Relaxed structures: amorphous SiO2/HfO2 with an oxide layer of 75% Yb and 25% La

Each slab has the added oxide between SiO2 below and HfO2 above. Learned potentials melted, quenched and relaxed it. DFT then relaxed only its middle, for up to 12 steps.

A slab (Hf24La2O108Si24Yb6), relaxed in r2SCAN:
164
Lattice="10.5 0 0 0 10.5 0 0 0 29" pbc="T T F"
O 4.816 9.271 5.175
O 5.303 1.534 5.301
O 2.946 6.941 5.398
O 7.318 10.379 5.386
O 1.127 8.597 5.489
O 5.71 4.229 5.602
Si 5.718 0.02 5.748
O 1.994 0.681 5.818
O 5.503 6.865 5.883
Si 4.252 7.87 5.891
O 0.053 6.23 5.965
O 3.381 3.003 6.149
O 7.854 5.862 6.101
Si 1.434 7.113 6.084
O 9.991 10.393 6.092
Si 5.011 2.874 6.183
O 0.699 2.908 6.258
Si 1.025 9.971 6.317
Si 8.499 0.38 6.398
O 8.59 2.023 6.375
Si 6.28 5.552 6.389
Si 2.096 2.129 6.574
Si 9.253 5.872 6.933
Si 9.8 2.844 7.105
O 5.594 0.103 7.371
O 3.852 8.416 7.357
O 9.397 4.352 7.471
O 5.571 2.79 7.727
O 1.685 7.072 7.703
O 1.512 9.627 7.847
O 8.112 10.235 7.841
O 6.005 5.307 7.99
O 2.183 1.842 8.179
O 9.069 6.907 8.196
Si 2.499 8.381 8.239
O 10.091 1.973 8.442
Si 6.66 10.375 8.553
Si 5.738 3.947 8.866
O 6.371 8.858 9.203
Si 0.995 2.015 9.258
O 7.152 3.932 9.622
Si 9.54 7.12 9.723
O 4.369 3.992 9.762
O 1.532 3.385 9.942
O 2.632 8.381 9.853
O 6.708 0.763 9.96
O 0.026 8.389 10.02
O 10.371 5.82 10.261
O 0.833 0.948 10.392
O 8.132 7.246 10.48
Si 2.934 3.833 10.622
Si 6.688 7.998 10.552
O 2.53 5.399 10.921
Si 1.397 8.465 10.933
Si 7.614 3.556 11.111
O 8.561 2.247 11.151
O 5.523 7.044 11.197
Si 1.015 5.736 11.426
Si 7.179 1.294 11.481
O 6.269 2.737 11.668
O 6.894 8.968 11.841
Si 0.461 0.45 11.87
O 1.587 9.723 11.933
O 3.314 3.237 12.043
O 7.764 4.858 12.021
O 1.263 7.238 11.98
O 9.56 10.266 12.031
La 5.085 4.868 12.399
O 0.404 4.792 12.583
O 7.158 0.696 12.946
O 0.965 1.417 13.065
Hf 5.412 8.247 13.138
Yb 8.423 9.256 13.416
O 3.662 8.884 13.495
Hf 9.047 5.163 13.585
O 5.452 6.511 13.983
O 9.11 3.257 14.099
O 9.057 7.198 14.063
Yb 0.77 3.251 14.163
La 2.646 0.096 14.253
O 6.495 9.148 14.469
O 4.899 4.108 14.565
O 4.651 1.372 14.657
O 8.819 0.047 15.167
Yb 6.684 0.691 15.193
Si 4.241 2.819 15.239
O 10.388 5.064 15.241
O 7.827 5.095 15.287
O 2.581 2.885 15.405
O 0.907 10.062 15.705
Yb 5.968 5.71 15.911
Si 10.113 0.488 16.031
O 10.405 2.11 15.959
Hf 9.121 6.707 16.096
O 7.19 2.548 16.263
Hf 8.906 3.541 16.351
O 7.299 7.32 16.624
O 4.59 2.911 16.812
O 9.682 8.236 17.176
O 6.277 10.259 17.23
O 2.958 0.1 17.641
O 9.834 0.17 17.614
Hf 2.659 3.292 17.596
O 9.363 5.255 17.55
O 2.643 5.181 17.667
O 6.239 4.891 17.881
Yb 1.14 9.121 17.93
Hf 7.855 8.939 18.101
Hf 4.605 9.43 18.15
Yb 6.256 2.831 18.216
O 3.169 7.985 18.182
O 8.63 2.617 18.376
O 1.225 2.26 18.616
O 5.964 8.099 18.744
O 3.862 2.645 19.073
O 0.813 7.415 19.126
Hf 9.715 1.254 19.311
Hf 2.605 6.321 19.308
O 8.261 7.463 19.344
Hf 9.784 6.067 19.394
Hf 6.421 6.233 19.419
Hf 2.724 1.057 19.46
O 8.265 10.34 19.633
O 4.369 10.32 19.847
O 0.979 10.401 19.772
O 1.012 5.047 19.896
O 7.999 5.032 19.942
O 4.496 5.606 19.851
O 2.752 1.099 21.484
O 6.248 1.096 21.486
O 9.752 1.095 21.49
O 2.754 6.349 21.492
O 6.249 6.346 21.495
O 9.749 6.345 21.494
O 2.747 3.822 21.687
O 6.248 3.821 21.686
O 9.752 3.818 21.685
O 2.748 9.074 21.689
O 6.25 9.068 21.685
O 9.749 9.069 21.681
Hf 0.999 4.934 21.979
Hf 4.498 4.936 21.98
Hf 8.001 4.935 21.977
Hf 0.998 10.185 21.971
Hf 4.501 10.183 21.972
Hf 7.999 10.184 21.971
Hf 2.749 2.346 23.072
Hf 6.247 2.348 23.069
Hf 9.75 2.349 23.072
Hf 2.749 7.599 23.076
Hf 6.25 7.597 23.076
Hf 9.75 7.601 23.074
O 1.007 1.053 23.444
O 4.501 1.053 23.444
O 7.992 1.056 23.442
O 1.005 6.306 23.448
O 8.001 6.305 23.45
O 0.997 3.493 23.505
O 4.495 3.493 23.5
O 8.001 3.495 23.497
O 4.5 6.303 23.454
O 0.995 8.746 23.498
O 4.501 8.743 23.498
O 8 8.747 23.498

A slab (Hf24La2O108Si24Yb6), relaxed in r2SCAN:
164
Lattice="10.5 0 0 0 10.5 0 0 0 29" pbc="T T F"
O 3.835 1.949 5.111
O 5.42 7.312 5.109
O 4.566 9.791 5.193
O 7.179 9.641 5.271
O 4.214 4.76 5.357
O 2.009 0.063 5.544
O 2.869 7.014 5.648
O 0.617 8.298 5.601
O 9.753 10.49 5.602
O 0.619 5.64 5.737
Si 5.799 8.831 5.675
Si 3.579 0.453 5.753
Si 4.319 6.324 5.853
O 7.817 1.751 5.96
Si 3.627 3.347 5.956
Si 8.202 0.136 6.083
O 2.006 3.444 6.134
Si 0.658 9.84 6.098
O 9.778 3.491 6.244
Si 1.352 7.005 6.197
Si 0.667 4.243 6.567
Si 8.435 2.931 6.944
O 3.978 0.544 7.331
O 5.976 8.555 7.268
O 4.425 3.103 7.352
O 7.401 4.099 7.467
O 4.625 6.351 7.455
O 0.725 9.852 7.707
O 8.092 10.269 7.677
O 1.272 7.04 7.83
Si 4.677 1.736 8.19
O 0.771 4.534 8.165
O 8.822 2.155 8.311
Si 5.634 7.336 8.281
O 6.238 1.427 8.514
Si 7.788 0.97 8.726
O 6.863 6.361 8.731
Si 7.118 4.758 8.942
Si 1.237 5.867 8.963
Si 1.368 9.938 9.176
O 3.736 1.906 9.526
O 2.869 9.376 9.493
O 1.291 0.988 9.581
O 5.074 8.017 9.638
O 5.857 4.006 9.685
O 2.671 5.877 9.731
O 8.345 4.471 9.974
O 0.43 8.984 10.046
O 0.146 6.33 10.078
O 7.96 0.447 10.215
Si 2.298 2.04 10.32
O 1.648 3.5 10.463
Si 3.998 8.843 10.52
Si 10.246 7.729 10.736
O 8.655 8.066 10.933
Si 5.517 3.877 11.28
Si 3.172 5.994 11.261
O 4.622 10.098 11.356
O 3.39 7.644 11.538
Si 8.403 4.003 11.551
O 4.461 5.074 11.566
Si 8.144 0.867 11.76
O 5.011 2.408 11.77
O 8.72 2.381 11.758
O 2.32 1.61 11.902
O 6.877 4.231 12.112
Si 5.119 0.852 12.341
O 9.587 4.716 12.319
Yb 0.927 3.789 12.409
O 0.039 7.955 12.381
Si 8.999 8.672 12.44
O 9.183 10.307 12.43
O 6.73 0.68 12.532
O 2.127 5.624 12.462
O 8.027 8.212 13.565
O 4.32 0.691 13.751
Yb 2.179 0.969 13.84
Yb 2.293 7.348 13.854
O 1.984 9.404 14.128
O 0.802 2.541 14.218
O 4.379 7.707 14.377
Yb 6.53 7.74 14.831
O 0.541 6.947 15.136
Yb 4.02 9.531 15.423
O 9.038 4.094 15.513
O 6.134 9.591 15.623
O 9.616 0.668 15.787
La 0.36 9.213 15.933
Hf 10.243 2.592 15.979
O 8.125 7.005 16.137
Hf 9.879 5.727 16.192
O 2.386 0.52 16.261
O 0.99 4.206 16.401
O 2.787 8.093 16.592
La 7.628 0.37 17.152
O 8.869 2.466 17.713
O 9.168 8.915 17.722
O 0.801 2.186 17.922
O 6.139 2.207 17.909
O 8.872 5.578 18.014
O 6.247 5.868 18.026
O 0.78 6.039 17.994
Hf 7.73 7.402 18.134
O 6.461 8.968 18.1
Hf 2.202 0.706 18.246
Hf 1.927 4.066 18.159
Yb 7.431 3.948 18.281
Hf 2.28 7.416 18.339
O 1.231 9.318 18.253
O 3.322 5.473 18.492
O 3.243 2.58 18.65
O 4.003 0.143 18.898
O 8.993 0.419 19.49
Hf 5.032 2.043 19.475
Hf 9.925 2.169 19.533
O 3.89 7.734 19.457
Hf 5.012 5.899 19.553
Hf 5.268 9.227 19.625
Hf 10.122 9.244 19.556
Hf 10.045 5.728 19.676
O 8.97 7.474 19.782
O 8.88 3.919 19.916
O 5.853 3.972 19.946
O 0.975 4.066 19.927
O 1.02 0.606 20.038
O 6.198 0.492 20.13
O 6.312 7.417 20.115
O 1.011 7.46 20.09
O 5.038 2.24 21.708
O 10.293 2.224 21.709
O 5.042 5.729 21.708
O 10.297 5.727 21.71
O 5.04 9.227 21.701
O 10.29 9.232 21.703
O 2.317 2.233 21.907
O 7.567 2.233 21.902
O 2.32 5.731 21.904
O 7.572 5.727 21.897
O 2.317 9.232 21.896
O 7.564 9.229 21.907
Hf 1.202 0.481 22.189
Hf 6.454 0.481 22.189
Hf 1.204 3.982 22.195
Hf 6.451 3.982 22.192
Hf 1.204 7.482 22.187
Hf 6.453 7.476 22.189
Hf 3.788 2.233 23.294
Hf 9.038 2.228 23.291
Hf 3.789 5.732 23.293
Hf 9.037 5.727 23.29
Hf 3.788 9.231 23.284
Hf 9.04 9.228 23.288
O 2.641 0.48 23.715
O 5.08 0.483 23.656
O 7.891 0.482 23.716
O 10.331 0.476 23.663
O 2.64 3.985 23.724
O 5.082 3.984 23.667
O 7.89 3.982 23.719
O 10.331 3.977 23.665
O 2.641 7.485 23.714
O 5.082 7.482 23.66
O 7.891 7.474 23.716
O 10.331 7.484 23.657

A slab (Hf24La2O108Si24Yb6), relaxed in r2SCAN:
164
Lattice="10.5 0 0 0 10.5 0 0 0 29" pbc="T T F"
O 3.696 0.195 5.2
O 1.957 2.213 5.238
O 0.95 10.071 5.287
O 6.264 9.827 5.4
O 7.103 7.134 5.573
O 8.821 9.131 5.583
Si 2.177 0.62 5.66
O 6.562 4.452 5.668
O 9.173 5.46 5.664
O 1.336 4.87 5.754
O 0.394 7.495 5.915
O 3.919 3.954 6.012
Si 7.304 8.705 6.028
Si 5.102 0.3 6.056
Si 2.313 3.588 6.104
Si 7.601 5.665 6.11
Si 10.387 9.056 6.071
O 5.554 1.892 6.176
Si 0.138 5.901 6.265
Si 5.445 3.518 6.47
O 2.238 0.575 7.268
O 4.855 10.169 7.541
O 6.982 8.707 7.642
O 10.259 9.547 7.614
O 2.057 3.175 7.651
O 7.612 5.646 7.733
O 0.058 5.784 7.879
O 5.776 3.847 8.06
Si 1.889 1.726 8.336
O 4.657 7.613 8.446
O 1.937 7.926 8.402
Si 5.565 8.991 8.406
O 0.335 1.472 8.732
Si 6.919 4.729 8.864
Si 0.984 6.64 8.914
Si 10.296 10.442 8.942
Si 3.245 7.343 9.23
O 2.416 5.836 9.337
O 7.96 3.712 9.565
O 2.732 1.72 9.704
O 9.206 9.721 9.913
O 6.447 5.855 9.978
O 10.468 7.232 10.005
O 5.595 9.351 9.96
O 1.146 10.149 10.018
Si 2.078 0.736 10.818
O 3.46 7.573 10.811
Si 9.625 8.39 10.859
O 5.558 1.065 11.035
Si 8.394 3.581 11.139
O 9.917 3.055 11.219
O 5.384 3.685 11.151
O 8.182 7.69 11.175
Si 7.327 6.337 11.331
Si 4.988 10.089 11.273
O 3.278 10.293 11.41
Yb 4.475 5.495 11.451
O 8.316 5.112 11.718
Si 5.873 2.374 11.944
O 1.373 1.563 12.03
O 7.509 2.544 11.987
O 0.017 8.71 12.136
O 6.126 6.526 12.382
Yb 2.084 8.502 12.417
Si 0.322 2.743 12.526
O 5.233 9.347 12.654
O 0.989 4.157 12.945
O 3.547 4.325 12.871
O 2.248 6.57 13.229
O 5.285 2.012 13.417
Si 2.233 4.975 13.552
O 9.937 2.291 13.783
O 2.607 9.206 14.336
Yb 4.559 10.435 14.393
La 6.556 7.44 14.666
Yb 4.276 3.343 14.817
O 5.849 5.151 14.891
O 2.586 4.909 15.125
O 6.497 9.915 15.096
O 3.325 1.439 15.2
Si 9.653 2.284 15.406
Yb 2.668 7.1 15.483
O 9.264 0.719 15.703
O 4.628 7.935 15.835
O 8.545 5.894 15.872
O 0.61 7.371 15.854
O 8.617 8.316 15.916
O 8.38 3.138 15.971
La 1.48 0.269 16.065
O 0.589 2.583 16.136
Hf 6.964 4.642 16.405
Si 9.581 7.071 16.367
Hf 7.775 10.04 16.491
O 5.433 3.16 16.592
O 6.079 6.246 17.568
O 2.867 9.231 17.648
O 0.014 9.443 17.693
O 6.927 0.93 17.78
O 2.895 6.692 17.777
O 6.507 8.954 17.764
O 2.909 3.914 17.93
Hf 4.784 7.976 17.936
O 2.878 1.416 17.973
O 10.014 6.811 17.95
O 10.221 1.367 18.167
Yb 8.395 2.439 18.226
Hf 4.507 2.74 18.289
Hf 1.276 8.063 18.3
Hf 1.157 2.831 18.4
O 7.068 4.025 18.427
O 9.891 3.965 18.377
Hf 3.008 5.366 19.41
Hf 3.048 0.056 19.492
Hf 6.396 5.546 19.479
Hf 10.09 5.521 19.525
O 4.734 9.413 19.473
Hf 6.653 10.333 19.482
Hf 10.072 10.441 19.529
O 4.732 4.244 19.617
O 8.385 9.402 19.558
O 1.336 4.286 19.819
O 4.735 6.787 19.819
O 1.375 9.382 19.842
O 4.792 1.433 19.855
O 1.275 6.752 19.91
O 8.243 1.404 20.035
O 1.372 1.502 20.006
O 8.239 6.278 19.963
O 3.026 0.271 21.599
O 6.531 0.271 21.599
O 10.029 0.271 21.6
O 3.034 5.522 21.599
O 6.535 5.521 21.596
O 10.031 5.52 21.598
O 3.035 2.798 21.799
O 6.536 2.8 21.796
O 10.034 2.799 21.797
O 3.034 8.05 21.793
O 6.532 8.049 21.791
O 10.034 8.048 21.794
Hf 1.283 1.687 22.085
Hf 4.786 1.688 22.084
Hf 8.284 1.686 22.085
Hf 1.284 6.938 22.081
Hf 4.783 6.937 22.079
Hf 8.283 6.937 22.078
Hf 3.035 4.273 23.186
Hf 6.536 4.276 23.183
Hf 10.034 4.273 23.185
Hf 3.032 9.524 23.184
Hf 6.532 9.521 23.183
Hf 10.032 9.523 23.184
O 1.281 0.318 23.558
O 4.78 0.319 23.555
O 8.282 0.319 23.56
O 1.283 3.126 23.613
O 4.787 3.129 23.61
O 8.285 3.13 23.61
O 1.284 5.568 23.554
O 4.786 5.569 23.553
O 8.283 5.572 23.556
O 1.282 8.378 23.606
O 4.783 8.377 23.607
O 8.281 8.378 23.603

A slab (Hf24La2O108Si24Yb6), relaxed in r2SCAN:
164
Lattice="10.5 0 0 0 10.5 0 0 0 29" pbc="T T F"
O 8.274 3.358 5.282
O 6.327 1.685 5.363
O 5.627 4.313 5.597
O 10.084 5.055 5.691
O 4.597 10.316 5.723
O 1.891 0.118 5.822
Si 6.782 3.162 5.854
O 0.167 2.249 5.996
Si 9.652 3.538 6.138
O 1.067 7.062 6.144
O 9.786 10.264 6.123
O 9.02 7.674 6.163
O 7.184 9.766 6.226
Si 5.993 0.391 6.291
O 3.303 5.57 6.439
O 3.271 8.268 6.363
Si 3.222 9.884 6.444
Si 0.534 0.724 6.526
Si 10.114 6.482 6.501
Si 8.67 9.215 6.654
Si 4.653 4.762 6.863
Si 2.508 6.942 6.856
O 6.888 3.154 7.482
O 4.352 3.371 7.699
O 9.363 3.619 7.721
O 5.704 0.952 7.815
O 5.41 5.811 7.829
O 3.261 10.345 7.995
O 9.987 6.098 8.093
O 0.81 0.624 8.155
Si 5.638 2.513 8.288
O 8.748 9.251 8.275
O 2.224 7.022 8.448
Si 9.175 4.836 8.76
O 6.569 7.898 8.773
Si 2.168 0.381 9.045
O 7.698 5.417 9.024
Si 6.348 6.304 9.029
O 1.792 4.448 9.406
Si 7.802 8.742 9.483
O 2.632 1.86 9.622
Si 1.945 6.06 9.705
O 5.697 2.621 9.86
O 9.703 4.423 10.168
O 2.051 9.947 10.341
Si 2.035 3.155 10.387
O 3.297 6.152 10.613
O 5.848 6.163 10.552
O 7.575 9.94 10.621
O 0.757 6.599 10.707
O 8.607 7.855 10.671
O 0.799 2.675 11.303
O 10.212 9.848 11.417
O 3.206 3.665 11.463
Yb 8.954 5.684 11.552
Si 8.725 9.274 11.697
La 5.109 1.641 11.796
Si 1.299 9.847 11.809
Si 3.319 5.229 11.941
O 7.171 4.427 12.085
Si 6.182 5.703 12.064
Si 1.038 6.96 12.321
O 1.753 8.385 12.393
O 1.798 0.426 12.848
Si 0.195 2.895 12.795
O 4.713 5.357 12.762
O 2.051 5.763 12.792
O 9.759 4.231 12.912
O 6.945 6.83 12.895
O 10.083 6.902 12.977
O 8.418 9.241 13.248
O 9.606 1.834 13.34
O 6.69 1.968 13.349
O 4.085 1.43 13.724
O 1.496 3.086 13.79
Hf 8.065 3.354 13.882
Yb 8.438 7.272 14.53
Hf 2.444 0.865 14.808
Yb 9.041 0.357 14.949
O 7.594 5.042 14.866
Si 1.792 3.841 15.221
Yb 5.598 1.333 15.282
O 2.712 5.236 15.261
O 0.666 0.034 15.402
La 5.412 5.935 15.398
O 8.129 2.382 15.624
O 7.019 10.325 15.62
O 0.951 7.423 15.788
O 9.151 8.765 15.822
O 3.845 10.366 15.781
O 2.665 2.661 15.927
O 6.818 7.581 15.935
O 0.416 4.145 15.976
Si 2.247 6.611 16.236
O 5.455 3.228 16.259
O 3.632 7.475 16.26
Hf 0.35 9.133 16.989
Hf 7.477 9.092 17.142
Yb 7.452 3.744 17.273
O 9.127 0.112 17.405
O 2.021 0.032 17.621
O 5.546 5.316 17.608
O 9.002 5.402 17.628
O 2.138 5.601 17.581
Hf 3.638 9.238 17.575
Yb 3.841 3.773 17.676
O 5.584 9.891 17.812
Hf 0.219 4.279 17.971
O 1.851 8.126 18.061
O 9.417 2.907 18.401
O 9.671 8.21 18.372
O 7.005 2.071 18.517
O 1.726 3.054 18.563
O 7.102 7.638 18.706
O 4.117 2.12 18.806
O 4.112 7.711 19.011
Hf 8.951 1.116 19.123
Hf 5.631 0.84 19.232
Hf 2.164 1.222 19.214
Hf 5.656 6.405 19.247
Hf 8.882 6.607 19.18
Hf 2.352 6.675 19.316
O 0.374 5.61 19.614
O 0.312 0.393 19.71
O 3.802 5.234 19.691
O 3.728 10.344 19.69
O 7.309 5.274 19.778
O 7.411 10.399 19.774
O 2.079 1.248 21.346
O 5.58 1.252 21.348
O 9.071 1.253 21.347
O 2.08 6.5 21.351
O 5.581 6.504 21.352
O 9.072 6.504 21.353
O 2.083 3.973 21.542
O 5.584 3.975 21.547
O 9.082 3.977 21.545
O 2.082 9.223 21.544
O 5.582 9.225 21.548
O 9.081 9.226 21.545
Hf 0.333 5.088 21.833
Hf 3.833 5.089 21.833
Hf 7.332 5.093 21.836
Hf 0.333 10.337 21.829
Hf 3.834 10.338 21.83
Hf 7.332 10.342 21.833
Hf 2.083 2.501 22.929
Hf 5.583 2.502 22.933
Hf 9.081 2.503 22.931
Hf 2.082 7.752 22.933
Hf 5.583 7.753 22.937
Hf 9.081 7.754 22.936
O 0.33 1.207 23.299
O 3.832 1.207 23.301
O 7.33 1.209 23.309
O 0.331 6.458 23.304
O 3.832 6.458 23.306
O 7.33 6.46 23.315
O 0.334 3.649 23.358
O 3.832 3.648 23.359
O 7.333 3.65 23.36
O 0.333 8.9 23.359
O 3.832 8.9 23.361
O 7.333 8.901 23.362

A slab (Hf24La2O108Si24Yb6), relaxed in r2SCAN:
164
Lattice="10.5 0 0 0 10.5 0 0 0 29" pbc="T T F"
O 10.432 10.447 5.01
O 2.629 0.649 5.11
O 0.204 5.222 5.107
O 7.85 9.579 5.133
O 2.8 4.302 5.227
O 0.784 2.546 5.288
O 5.471 4.987 5.339
O 8.093 5.905 5.298
O 6.049 7.687 5.492
O 9.876 7.841 5.461
O 5.212 10.276 5.506
Si 1.084 0.961 5.591
Si 1.238 4.073 5.689
Si 9.383 9.387 5.702
O 4.524 2.376 5.823
Si 6.55 6.152 5.806
Si 9.622 6.257 5.808
Si 4.257 4.004 5.922
Si 6.425 9.243 5.89
Si 4.026 0.804 5.979
O 1.032 0.646 7.179
O 1.184 4.244 7.301
O 9.28 9.691 7.308
O 6.723 6.075 7.4
O 9.85 6.064 7.427
O 3.598 0.367 7.512
O 4.113 4.438 7.48
O 6.734 9.429 7.493
Si 2.177 0.593 8.301
O 7.815 1.216 8.347
Si 0.467 5.274 8.32
Si 8.024 10.09 8.256
O 5.628 2.714 8.626
Si 6.132 6.606 8.846
Si 4.719 4.021 8.911
O 7.857 3.84 9.027
O 4.951 7.766 8.966
O 1.602 6.139 9.1
O 2.541 9.567 9.083
Si 7.12 2.392 9.242
O 1.962 1.635 9.511
O 5.461 5.297 9.537
O 9.999 4.92 9.575
O 7.627 6.606 9.563
O 8.287 9.365 9.71
O 0.003 0.067 9.782
Si 8.393 5.159 9.831
Si 3.763 8.709 9.813
O 3.643 3.727 10.115
O 0.111 7.934 10.314
Si 9.748 9.29 10.426
Si 1.389 6.926 10.529
Si 0.905 1.124 10.658
O 7.195 1.985 10.781
O 2.847 7.636 10.757
O 4.588 9.482 10.939
O 0.032 2.231 11.362
O 8.202 4.998 11.416
Si 3.648 4.012 11.683
O 1.549 0.131 11.825
O 1.09 5.987 11.823
Yb 8.615 2.968 12.035
O 9.595 9.588 12.065
O 4.4 5.159 12.438
O 2.877 2.979 12.554
O 6.544 7.969 12.783
Yb 4.515 8.485 12.8
Si 0.48 10.05 12.932
O 10.127 4.044 13.155
Yb 7.573 6.125 13.225
Yb 7.154 10.025 13.171
Si 0.39 5.479 13.253
O 7.063 4.081 13.535
O 7.748 1.614 13.592
O 9.695 6.515 13.704
O 1.14 8.784 13.699
O 0.087 0.791 13.849
Yb 1.155 2.699 13.854
O 5.127 10.196 14.052
O 1.637 4.999 14.215
O 3.402 7.437 14.317
Si 6.866 2.755 14.402
O 5.288 2.46 14.58
La 3.914 4.657 14.827
O 8.282 9.685 14.79
Si 2.183 8.298 14.932
O 2.87 2.488 15.366
O 7.077 6.406 15.362
Hf 4.246 0.924 15.537
Yb 9.256 0.986 15.616
O 2.721 9.705 15.607
La 9.363 7.955 15.709
O 0.3 2.562 15.838
O 7.646 2.763 15.812
O 1.252 7.296 15.861
O 0.046 9.879 16.319
O 5.469 1.367 17.093
O 2.97 4.686 17.14
Hf 1.701 2.769 17.202
O 5.591 4.384 17.192
Hf 6.79 6.115 17.248
O 3.032 0.956 17.377
O 8.3 1.035 17.58
Hf 1.593 9.926 17.602
Hf 1.663 6.231 17.655
O 7.993 7.714 17.696
O 2.674 8.067 17.722
Hf 7.133 2.752 17.752
O 8.075 4.657 17.794
O 0.619 4.301 18.058
O 0.688 1.318 18.213
O 5.141 6.59 18.413
O 10.387 6.659 18.437
O 10.443 9.44 18.84
Hf 4.422 1.183 18.9
Hf 4.365 4.564 18.884
O 5.026 9.807 18.927
Hf 9.485 0.798 19.128
O 5.616 2.84 19.168
Hf 9.524 4.639 19.218
Hf 4.019 8.168 19.218
O 3.005 2.851 19.256
Hf 9.089 8.056 19.317
O 8.793 2.739 19.359
O 2.718 6.131 19.394
O 2.449 9.779 19.537
O 8.091 9.836 19.709
O 8.355 6.232 19.93
O 5.607 8.047 20.843
O 0.426 4.561 20.923
O 5.532 4.959 20.869
O 0.409 0.962 21.021
O 0.436 7.881 21.05
O 2.981 8.008 21.108
O 5.793 1.043 21.165
O 3.059 4.547 21.167
O 2.998 0.89 21.253
Hf 2.158 2.754 21.395
Hf 1.952 6.209 21.413
Hf 6.985 9.703 21.401
O 8.253 4.247 21.457
Hf 1.87 9.705 21.477
Hf 7.194 6.074 21.584
O 8.229 8.099 21.628
O 8.304 0.615 22.053
Hf 7.106 2.552 22.543
Hf 4.468 7.981 22.522
Hf 9.832 4.433 22.641
Hf 4.588 4.682 22.676
Hf 9.89 7.774 22.679
Hf 4.52 0.795 22.774
Hf 10.065 1.095 22.774
O 3.744 2.759 22.845
O 0.829 2.758 22.92
O 0.638 6.185 22.983
O 3.325 6.299 23.011
O 5.817 6.511 22.958
O 5.763 9.518 22.97
O 8.698 6.125 23.102
O 3.214 9.642 23.084
O 0.237 9.67 23.127
O 8.916 2.705 23.483
O 6.276 4.038 23.462
O 6.046 1.486 23.782

A slab (Hf24La2O108Si24Yb6), relaxed in r2SCAN:
164
Lattice="10.5 0 0 0 10.5 0 0 0 29" pbc="T T F"
O 8.019 7.15 5.252
O 6.321 9.27 5.358
O 5.318 6.712 5.504
O 4.869 4.063 5.645
O 8.17 0.663 5.708
Si 6.573 7.713 5.83
O 5.598 1.404 5.88
O 0.346 6.641 5.899
Si 6.651 0.181 6.144
O 3.066 2.214 6.058
Si 4.449 5.534 6.245
O 2.818 5.676 6.151
O 0.367 1.914 6.296
Si 9.285 6.987 6.291
Si 4.62 2.615 6.377
O 8.524 3.012 6.477
Si 9.27 1.555 6.573
O 1.88 10.378 6.623
Si 1.857 1.486 6.855
Si 1.638 6.504 6.901
O 9.398 8.479 6.943
O 8.886 5.684 7.173
O 2.342 7.92 7.221
O 6.735 7.722 7.45
Si 8.494 4.187 7.589
O 6.513 10.289 7.742
O 4.791 5.529 7.84
O 9.37 0.597 7.896
Si 1.972 9.331 7.856
O 4.869 2.918 7.979
Si 9.541 9.507 8.199
O 7.057 4.287 8.29
O 2.27 1.735 8.443
O 1.124 5.967 8.368
O 9.59 3.572 8.617
Si 5.484 4.293 8.634
Si 6.81 8.898 8.56
O 0.569 9.319 8.692
O 3.149 9.835 8.848
Si 0.098 4.869 9.226
O 8.325 9.052 9.175
Si 2.964 0.765 9.616
O 5.796 8.932 9.807
O 9.59 5.813 10.041
O 4.498 0.896 10.206
O 5.319 4.462 10.213
O 1.059 4.195 10.316
O 2.047 0.63 10.922
O 7.216 6.23 10.895
Si 5.303 10.104 10.857
O 8.367 2.961 11.242
Si 8.789 6.43 11.287
Si 5.901 5.467 11.365
O 9.231 7.933 11.482
O 6.581 0.283 11.578
O 4.762 6.584 11.747
Si 1.434 4.236 11.886
O 4.349 9.261 11.896
O 10.335 1.031 12.038
O 2.922 3.657 11.978
Yb 6.507 2.346 12.336
Si 9.45 2.43 12.268
Si 1.375 0.45 12.387
La 8.576 9.727 12.569
O 0.204 3.433 12.703
O 5.882 4.492 12.659
O 1.606 5.639 12.743
O 8.96 5.673 12.744
Si 4.714 7.927 12.762
O 1.059 9.468 12.931
Yb 3.766 5.007 13.3
O 8.403 1.764 13.386
O 2.164 1.332 13.513
O 6.148 8.143 13.463
O 4.848 1.956 13.568
O 3.523 7.396 13.748
Yb 1.297 7.542 13.838
O 8.983 7.914 14.218
Si 3.452 2.003 14.339
Si 8.957 6.263 14.258
O 3.035 3.583 14.693
O 7.656 10.138 14.828
O 8.847 3.65 15.078
O 10.326 5.959 15.069
O 7.58 6.059 15.134
Hf 7.154 8.308 15.278
La 0.714 3.712 15.387
Yb 8.467 1.467 15.549
O 3.445 1.317 15.819
O 1.66 7.601 15.879
O 0.015 1.642 16.243
O 5.552 7.703 16.318
O 6.752 2.481 16.404
Hf 7.619 4.36 16.409
Yb 3.399 8.084 16.929
O 7.961 8.373 17.216
O 1.125 4.86 17.436
Yb 0.257 6.802 17.367
O 5.856 5.088 17.493
O 2.284 9.914 17.593
O 8.896 3.249 17.684
O 8.467 5.751 17.739
O 5.214 0.089 17.777
O 8.459 0.62 17.795
Hf 3.357 1.136 17.751
Hf 6.612 6.998 18.046
Hf 6.579 1.636 18.221
Hf 10.267 1.746 18.233
O 1.826 2.344 18.353
O 4.692 2.542 18.506
O 2.065 7.499 18.549
O 4.732 7.732 18.695
O 10.204 8.386 18.787
Hf 8.575 9.464 19.044
Hf 1.518 4.241 19.285
Hf 5.258 4.317 19.287
Hf 1.519 9.202 19.317
Hf 8.721 4.435 19.362
Hf 5.255 9.45 19.448
O 7.001 3.134 19.456
O 10.427 0.227 19.646
O 7.026 8.311 19.559
O 10.308 3.091 19.705
O 3.388 4.999 19.703
O 6.873 0.303 19.812
O 6.857 5.633 19.818
O 10.449 5.584 19.769
O 3.405 10.479 19.786
O 1.659 4.305 21.444
O 5.155 4.307 21.447
O 8.664 4.309 21.447
O 1.654 9.556 21.439
O 5.164 9.557 21.44
O 8.659 9.559 21.439
O 1.663 1.585 21.628
O 5.158 1.585 21.633
O 8.66 1.584 21.633
O 1.66 6.831 21.637
O 5.159 6.833 21.635
O 8.658 6.833 21.635
Hf 3.409 0.467 21.918
Hf 6.909 0.468 21.921
Hf 10.411 0.465 21.92
Hf 3.409 5.714 21.93
Hf 6.908 5.717 21.927
Hf 10.409 5.715 21.93
Hf 1.662 3.049 23.026
Hf 5.158 3.05 23.028
Hf 8.662 3.05 23.026
Hf 1.659 8.3 23.024
Hf 5.16 8.302 23.024
Hf 8.659 8.305 23.024
O 6.909 1.903 23.449
O 10.413 1.9 23.446
O 3.405 4.34 23.403
O 6.91 4.343 23.398
O 10.414 4.343 23.404
O 3.407 9.591 23.386
O 6.911 9.597 23.396
O 10.408 9.594 23.395
O 3.409 1.897 23.453
O 3.412 7.151 23.456
O 6.908 7.154 23.453
O 10.407 7.153 23.452
